Relaxed structures: Fm-3m LaS(100) on P63/mmc Cr2AlC(0001)

5 cells of LaS(100) on 12 of Cr2AlC(0001), with [001] along [11-20]; the film is strained by +0.1% and −3.7% in the plane and +0.8% along its normal. The learned potential PET-MAD placed the film on the substrate, for up to three pairs of terminations. DFT then relaxed up to 6 Å on each side of the interface, with the rest of the substrate held and the rest of the film rigid, and the same atoms of each slab alone.

The interface (24 Al, 24 C, 48 Cr, 20 La and 20 S atoms), relaxed in r2SCAN+rVV10:
136
Lattice="5.6485 0 0 -2.8242 14.6751 0 0 0 35.84" pbc="T T F"
Al -0.005 1.637 6.861
Al 2.819 1.637 6.861
Al 1.407 4.082 6.861
Al 4.231 4.082 6.861
Al -0.005 6.528 6.861
Al 2.819 6.528 6.861
Al -1.417 8.974 6.861
Al 1.407 8.974 6.861
Al -0.005 11.42 6.861
Al 2.819 11.42 6.861
Al -1.417 13.866 6.861
Al 1.407 13.866 6.861
Cr 1.412 0.818 9.037
Cr 4.236 0.818 9.037
Cr 0 3.264 9.037
Cr 2.824 3.264 9.037
Cr 1.412 5.71 9.037
Cr 4.236 5.71 9.037
Cr 0 8.156 9.037
Cr 2.824 8.156 9.037
Cr -1.412 10.602 9.037
Cr 1.412 10.602 9.037
Cr 0 13.047 9.037
Cr 2.824 13.047 9.037
C 0 0.004 10.094
C 2.824 0.004 10.094
C 1.412 2.45 10.094
C 4.236 2.45 10.094
C 0 4.895 10.094
C 2.824 4.895 10.094
C -1.412 7.341 10.094
C 1.412 7.341 10.094
C 0 9.787 10.094
C 2.824 9.787 10.094
C -1.412 12.233 10.094
C 1.412 12.233 10.094
Cr 0.001 1.633 11.176
Cr 2.825 1.633 11.176
Cr 1.413 4.079 11.176
Cr 4.237 4.079 11.176
Cr 0.001 6.525 11.176
Cr 2.825 6.525 11.176
Cr -1.411 8.971 11.176
Cr 1.413 8.971 11.176
Cr 0.001 11.417 11.176
Cr 2.825 11.417 11.176
Cr -1.411 13.863 11.176
Cr 1.413 13.863 11.176
Al 1.402 0.827 13.245
Al 4.251 0.827 13.245
Al 0.002 13.038 13.246
Al 2.827 13.042 13.224
Al 0.002 3.26 13.258
Al 2.827 3.297 13.264
Al 1.397 5.713 13.272
Al 4.256 5.713 13.272
Al 0.002 8.132 13.274
Al 2.827 8.163 13.266
Al -1.397 10.582 13.251
Al 1.401 10.583 13.252
Cr 2.825 1.656 15.29
Cr 2.826 6.534 15.333
Cr 0.001 11.395 15.339
Cr 2.826 11.411 15.283
Cr -1.444 13.861 15.3
Cr 1.446 13.861 15.3
Cr 0.001 1.63 15.375
Cr 1.351 4.091 15.376
Cr 4.299 4.091 15.376
Cr 0.002 6.511 15.44
Cr -1.371 8.967 15.37
Cr 1.373 8.966 15.37
C 2.825 0.005 16.265
C 2.826 4.889 16.343
C 0.001 -0.001 16.448
C 1.392 2.433 16.436
C 4.259 2.433 16.436
C 2.826 9.782 16.359
C -1.402 12.237 16.368
C 1.404 12.237 16.368
C -1.372 7.34 16.476
C 1.375 7.34 16.477
C 0.001 9.806 16.512
C 0.001 4.881 16.596
Cr 2.826 3.257 17.346
Cr 1.492 0.766 17.428
Cr 4.158 0.767 17.428
Cr 2.826 8.148 17.373
Cr 2.825 12.992 17.414
Cr 0.001 13.12 17.386
Cr 1.518 5.704 17.511
Cr 4.133 5.704 17.51
Cr 1.486 10.65 17.453
Cr -1.484 10.65 17.454
Cr 0.002 3.209 17.606
Cr 0.001 8.213 17.616
S 2.826 11.572 19.345
S 0 14.526 19.364
S 2.824 5.714 19.691
La 2.825 2.729 19.929
La 2.823 8.701 19.905
S 0 2.854 20.017
S -0.001 8.613 20.029
La 0.003 11.551 19.985
La 2.823 14.588 20.015
La 0 5.741 20.05
La 2.825 5.732 22.849
La 2.824 11.605 22.807
La 0.003 14.524 22.794
La 0 2.768 22.907
S 2.824 2.818 22.891
S 0.002 5.723 22.942
S 2.826 8.644 22.878
La 0.001 8.681 22.911
S 0 11.605 22.912
S 2.826 14.524 22.926
S 0 2.793 25.821
La 2.826 2.794 25.828
La 0.001 5.729 25.828
S 2.824 5.728 25.821
S 0 8.663 25.821
La 2.826 8.664 25.828
La 0.002 11.599 25.828
S 2.824 11.598 25.821
S 0 14.533 25.821
La 2.826 14.534 25.828
La -0.001 2.794 28.646
La 2.824 5.729 28.646
La -0.001 8.664 28.646
La 2.824 11.599 28.646
La -0.001 14.534 28.646
S 2.824 2.794 28.907
S 0 5.729 28.907
S 2.824 8.664 28.907
S 0 11.599 28.907
S 2.824 14.534 28.907

The strained slab of Fm-3m LaS(100) alone (20 La and 20 S atoms), relaxed in r2SCAN+rVV10:
40
Lattice="5.6485 0 0 -2.8242 14.6751 0 0 0 22.4" pbc="T T F"
S 0 2.792 6.654
S 2.824 5.727 6.654
S 0 8.662 6.654
S 2.824 11.597 6.654
S 0 14.532 6.654
La 2.824 2.792 6.922
La 0 5.727 6.922
La 2.824 8.662 6.922
La 0 11.597 6.922
La 2.824 14.532 6.922
La 0.001 2.79 9.697
La 2.825 5.725 9.697
La 0.001 8.66 9.696
La 2.825 11.595 9.697
La 0.001 14.53 9.697
S 2.825 2.79 9.756
S 0.001 5.726 9.756
S 2.825 8.66 9.756
S 0.001 11.595 9.756
S 2.825 14.53 9.756
S 0.001 2.788 12.661
La 2.827 2.789 12.667
La 0.003 5.724 12.667
S 2.825 5.723 12.661
S 0.001 8.658 12.661
La 2.827 8.659 12.667
La 0.003 11.594 12.667
S 2.825 11.593 12.661
S 0.001 14.528 12.661
La 2.827 14.529 12.667
La 0.001 2.789 15.485
La 2.825 5.724 15.485
La 0.001 8.659 15.485
La 2.825 11.594 15.485
La 0.001 14.529 15.485
S 2.825 2.788 15.746
S 0.001 5.723 15.746
S 2.825 8.659 15.746
S 0.001 11.594 15.746
S 2.825 14.529 15.746

The interface (24 Al, 24 C, 48 Cr, 20 La and 20 S atoms), relaxed in r2SCAN+rVV10:
136
Lattice="5.6485 0 0 -2.8242 14.6751 0 0 0 36" pbc="T T F"
Cr 0.002 1.631 6.546
Cr 2.827 1.631 6.546
Cr 1.414 4.077 6.546
Cr 4.239 4.077 6.546
Cr 0.002 6.523 6.546
Cr 2.827 6.523 6.546
Cr -1.41 8.968 6.546
Cr 1.414 8.968 6.546
Cr 0.002 11.414 6.546
Cr 2.827 11.414 6.546
Cr -1.41 13.86 6.546
Cr 1.414 13.86 6.546
C 0.002 0.001 7.557
C 2.826 0.001 7.557
C 1.414 2.447 7.557
C 4.238 2.447 7.557
C 0.002 4.893 7.557
C 2.826 4.893 7.557
C -1.411 7.339 7.557
C 1.414 7.339 7.557
C 0.002 9.785 7.557
C 2.826 9.785 7.557
C -1.41 12.23 7.557
C 1.414 12.23 7.557
Cr 1.416 0.817 8.652
Cr 4.24 0.817 8.652
Cr 0.004 3.262 8.652
Cr 2.828 3.262 8.652
Cr 1.416 5.708 8.652
Cr 4.24 5.708 8.652
Cr 0.004 8.154 8.652
Cr 2.828 8.154 8.652
Cr -1.408 10.6 8.652
Cr 1.416 10.6 8.652
Cr 0.004 13.046 8.652
Cr 2.828 13.046 8.652
Al 0 1.631 10.751
Al 2.824 1.631 10.751
Al 1.412 4.076 10.751
Al 4.236 4.076 10.751
Al 0 6.522 10.751
Al 2.824 6.522 10.751
Al -1.412 8.968 10.751
Al 1.412 8.968 10.751
Al 0 11.414 10.751
Al 2.824 11.414 10.751
Al -1.412 13.86 10.751
Al 1.412 13.86 10.751
Cr -0.002 3.247 12.817
Cr 2.827 3.246 12.814
Cr 1.415 5.704 12.794
Cr 4.237 5.704 12.794
Cr 0.002 8.166 12.809
Cr 2.821 8.165 12.813
Cr -1.411 10.614 12.845
Cr 1.411 0.804 12.85
Cr 4.244 0.806 12.855
Cr 1.419 10.612 12.852
Cr 0.002 13.047 12.866
Cr 2.819 13.049 12.873
C 2.82 0 13.933
C 5.642 0.004 13.948
C 1.419 2.442 13.892
C 4.246 2.447 13.901
C -0.006 4.891 13.854
C 2.821 4.887 13.855
C -1.41 7.34 13.855
C 1.417 7.335 13.861
C 0 9.787 13.901
C 2.821 9.783 13.91
C -1.409 12.232 13.94
C 1.418 12.231 13.951
Cr 1.401 4.085 14.914
Cr 4.227 4.094 14.928
Cr 0.004 6.52 14.901
Cr 2.835 6.512 14.911
Cr -1.414 8.951 14.938
Cr 2.838 1.646 14.963
Cr 0.018 1.657 14.988
Cr 1.4 8.942 14.957
Cr 0.007 11.401 14.989
Cr 2.841 11.396 15.006
Cr -1.422 13.866 15.001
Cr 1.394 13.869 15.019
Al 1.423 5.727 16.926
Al 2.779 3.33 16.996
Al 4.295 5.76 17.035
Al 2.806 8.085 16.964
Al 4.342 0.84 17.132
Al 1.508 0.86 17.114
Al -0.07 3.363 17.081
Al -0.056 8.108 17.086
Al 1.476 10.485 17.057
Al 2.721 12.967 17.117
Al -1.339 10.515 17.159
Al -0.097 13.011 17.167
La 3.507 2.42 19.994
La 0.671 5.397 19.991
La 3.578 8.403 20.006
La 0.647 11.325 20.026
La -2.104 14.209 20.018
S 0.682 2.485 20.61
S 3.502 5.418 20.586
S 0.745 8.34 20.604
S -2.172 11.288 20.634
S 0.718 14.213 20.638
S 3.515 2.487 23.313
S 0.693 5.419 23.308
S 3.524 8.351 23.309
S 0.69 11.286 23.317
S -2.13 14.226 23.318
La 0.691 2.487 23.447
La 3.516 5.419 23.439
La 0.7 8.351 23.446
La -2.135 11.288 23.454
La 0.695 14.225 23.455
S 0.692 2.483 26.364
La 3.518 2.484 26.37
La 0.694 5.419 26.37
S 3.516 5.418 26.364
S 0.692 8.354 26.364
La 3.518 8.354 26.37
S -2.132 11.289 26.364
La 0.694 11.289 26.37
La -2.13 14.224 26.37
S 0.692 14.223 26.364
La 0.692 2.484 29.189
La 3.516 5.419 29.189
La 0.692 8.354 29.189
La -2.133 11.289 29.189
La 0.692 14.225 29.189
S 3.516 2.484 29.449
S 0.692 5.419 29.449
S 3.516 8.354 29.449
S 0.692 11.289 29.449
S -2.132 14.224 29.449
